Relaxed structures from a DFT study of a single Mo adatom on Zn(0001)

They can include metastable forms and reference structures, such as a clean host or a free molecule. Learned potentials proposed many of the starting structures, and made any amorphous part.

A clean slab (Zn64), relaxed in r2SCAN+rVV10 with the first 32 atoms held:
64
Lattice="10.3776 0 0 5.1888 8.9873 0 0 0 22.8" pbc="T T F"
Zn 0 0 2
Zn 2.594 0 2
Zn 5.189 0 2
Zn 7.783 0 2
Zn 1.297 2.247 2
Zn 3.892 2.247 2
Zn 6.486 2.247 2
Zn 9.08 2.247 2
Zn 2.594 4.494 2
Zn 5.189 4.494 2
Zn 7.783 4.494 2
Zn 10.378 4.494 2
Zn 3.892 6.74 2
Zn 6.486 6.74 2
Zn 9.08 6.74 2
Zn 11.675 6.74 2
Zn 2.594 1.498 4.44
Zn 5.189 1.498 4.44
Zn 7.783 1.498 4.44
Zn 10.378 1.498 4.44
Zn 3.892 3.745 4.44
Zn 6.486 3.745 4.44
Zn 9.08 3.745 4.44
Zn 11.675 3.745 4.44
Zn 5.189 5.992 4.44
Zn 7.783 5.992 4.44
Zn 10.378 5.992 4.44
Zn 12.972 5.992 4.44
Zn 6.486 8.238 4.44
Zn 9.08 8.238 4.44
Zn 11.675 8.238 4.44
Zn 14.269 8.238 4.44
Zn 0 0 6.851
Zn 2.594 0 6.851
Zn 5.189 0 6.851
Zn 7.783 0 6.851
Zn 1.297 2.247 6.851
Zn 3.892 2.247 6.851
Zn 6.486 2.247 6.851
Zn 9.08 2.247 6.851
Zn 2.594 4.494 6.851
Zn 5.189 4.494 6.851
Zn 7.783 4.494 6.851
Zn 10.378 4.494 6.851
Zn 3.892 6.74 6.851
Zn 6.486 6.74 6.851
Zn 9.08 6.74 6.851
Zn 11.675 6.74 6.851
Zn 2.594 1.498 9.281
Zn 5.189 1.498 9.281
Zn 7.783 1.498 9.281
Zn 10.378 1.498 9.281
Zn 3.892 3.745 9.281
Zn 6.486 3.745 9.281
Zn 9.08 3.745 9.281
Zn 11.675 3.745 9.281
Zn 5.189 5.992 9.281
Zn 7.783 5.992 9.281
Zn 10.378 5.992 9.281
Zn 12.972 5.992 9.281
Zn 6.486 8.238 9.281
Zn 9.08 8.238 9.281
Zn 11.675 8.238 9.281
Zn 14.269 8.238 9.281

A clean slab (Zn64), relaxed in PBEsol with the first 32 atoms held:
64
Lattice="10.3864 0 0 5.1932 8.9949 0 0 0 22.8194" pbc="T T F"
Zn 0 0 2.002
Zn 2.597 0 2.002
Zn 5.193 0 2.002
Zn 7.79 0 2.002
Zn 1.298 2.249 2.002
Zn 3.895 2.249 2.002
Zn 6.492 2.249 2.002
Zn 9.088 2.249 2.002
Zn 2.597 4.497 2.002
Zn 5.193 4.497 2.002
Zn 7.79 4.497 2.002
Zn 10.386 4.497 2.002
Zn 3.895 6.746 2.002
Zn 6.492 6.746 2.002
Zn 9.088 6.746 2.002
Zn 11.685 6.746 2.002
Zn 2.597 1.499 4.444
Zn 5.193 1.499 4.444
Zn 7.79 1.499 4.444
Zn 10.386 1.499 4.444
Zn 3.895 3.748 4.444
Zn 6.492 3.748 4.444
Zn 9.088 3.748 4.444
Zn 11.685 3.748 4.444
Zn 5.193 5.997 4.444
Zn 7.79 5.997 4.444
Zn 10.386 5.997 4.444
Zn 12.983 5.997 4.444
Zn 6.492 8.245 4.444
Zn 9.088 8.245 4.444
Zn 11.685 8.245 4.444
Zn 14.281 8.245 4.444
Zn 0 0 6.857
Zn 2.597 0 6.857
Zn 5.193 0 6.857
Zn 7.79 0 6.857
Zn 1.298 2.249 6.857
Zn 3.895 2.249 6.857
Zn 6.492 2.249 6.857
Zn 9.088 2.249 6.857
Zn 2.597 4.497 6.857
Zn 5.193 4.497 6.857
Zn 7.79 4.497 6.857
Zn 10.386 4.497 6.857
Zn 3.895 6.746 6.857
Zn 6.492 6.746 6.857
Zn 9.088 6.746 6.857
Zn 11.685 6.746 6.857
Zn 2.597 1.499 9.279
Zn 5.193 1.499 9.279
Zn 7.79 1.499 9.279
Zn 10.386 1.499 9.279
Zn 3.895 3.748 9.279
Zn 6.492 3.748 9.279
Zn 9.088 3.748 9.279
Zn 11.685 3.748 9.279
Zn 5.193 5.997 9.279
Zn 7.79 5.997 9.279
Zn 10.386 5.997 9.279
Zn 12.983 5.997 9.279
Zn 6.492 8.245 9.279
Zn 9.088 8.245 9.279
Zn 11.685 8.245 9.279
Zn 14.281 8.245 9.279

A clean slab (Zn64), relaxed in RPBE with the first 32 atoms held:
64
Lattice="10.706 0 0 5.353 9.2717 0 0 0 23.5216" pbc="T T F"
Zn 0 0 2.063
Zn 2.677 0 2.063
Zn 5.353 0 2.063
Zn 8.03 0 2.063
Zn 1.338 2.318 2.063
Zn 4.015 2.318 2.063
Zn 6.691 2.318 2.063
Zn 9.368 2.318 2.063
Zn 2.677 4.636 2.063
Zn 5.353 4.636 2.063
Zn 8.03 4.636 2.063
Zn 10.706 4.636 2.063
Zn 4.015 6.954 2.063
Zn 6.691 6.954 2.063
Zn 9.368 6.954 2.063
Zn 12.044 6.954 2.063
Zn 2.676 1.545 4.581
Zn 5.353 1.545 4.581
Zn 8.03 1.545 4.581
Zn 10.706 1.545 4.581
Zn 4.015 3.863 4.581
Zn 6.691 3.863 4.581
Zn 9.368 3.863 4.581
Zn 12.044 3.863 4.581
Zn 5.353 6.181 4.581
Zn 8.03 6.181 4.581
Zn 10.706 6.181 4.581
Zn 13.383 6.181 4.581
Zn 6.691 8.499 4.581
Zn 9.368 8.499 4.581
Zn 12.044 8.499 4.581
Zn 14.721 8.499 4.581
Zn 0 0 7.151
Zn 2.677 0 7.151
Zn 5.353 0 7.151
Zn 8.03 0 7.151
Zn 1.338 2.318 7.151
Zn 4.015 2.318 7.151
Zn 6.691 2.318 7.151
Zn 9.368 2.318 7.151
Zn 2.677 4.636 7.151
Zn 5.353 4.636 7.151
Zn 8.03 4.636 7.151
Zn 10.706 4.636 7.151
Zn 4.015 6.954 7.151
Zn 6.691 6.954 7.151
Zn 9.368 6.954 7.151
Zn 12.044 6.954 7.151
Zn 2.676 1.545 9.712
Zn 5.353 1.545 9.712
Zn 8.03 1.545 9.712
Zn 10.706 1.545 9.712
Zn 4.015 3.863 9.712
Zn 6.691 3.863 9.712
Zn 9.368 3.863 9.712
Zn 12.044 3.863 9.712
Zn 5.353 6.181 9.712
Zn 8.03 6.181 9.712
Zn 10.706 6.181 9.712
Zn 13.383 6.181 9.712
Zn 6.691 8.499 9.712
Zn 9.368 8.499 9.712
Zn 12.044 8.499 9.712
Zn 14.721 8.499 9.712
